Relaxed surfaces of ReN2Be2O2H (Pmn21)

Miller indices refer to the conventional cell with roughly a = 2.8 Å, b = 9.4 Å, c = 4.8 Å. A slab's termination, or an adsorbate's site, needn't be the most stable one. Unless it was free, the lattice is the bulk crystal's, which may come from another functional.

A (010) slab (8 Be, 4 H, 8 N, 8 O and 4 Re atoms), relaxed in r2SCAN+rVV10:
32
Lattice="2.7677 0 0 0 4.7988 0 0 0 32.9396" pbc="T T F"
H 0 1.555 7.32
O 0 1.585 8.285
O 1.384 4.007 8.324
Be 1.384 0.696 8.814
Be 0 3.32 8.765
N 1.384 0.813 10.495
N 0 3.197 10.499
Re 0 0.004 11.738
Re 1.384 2.406 11.747
N 1.384 0.8 12.984
N 0 3.21 12.991
Be 1.384 0.862 14.699
Be 0 3.149 14.686
O 0 1.607 15.176
O 1.384 3.997 15.195
H 1.384 3.999 16.228
H 0 1.6 16.711
O 0 1.598 17.744
O 1.384 4.006 17.764
Be 0 3.261 18.241
Be 1.384 0.75 18.253
N 1.384 0.811 19.949
N 0 3.199 19.956
Re 0 0.007 21.193
Re 1.384 2.403 21.201
N 1.384 0.798 22.44
N 0 3.212 22.444
Be 0 3.095 24.126
Be 1.384 0.92 24.174
O 0 1.608 24.616
O 1.384 3.984 24.655
H 1.384 3.954 25.62
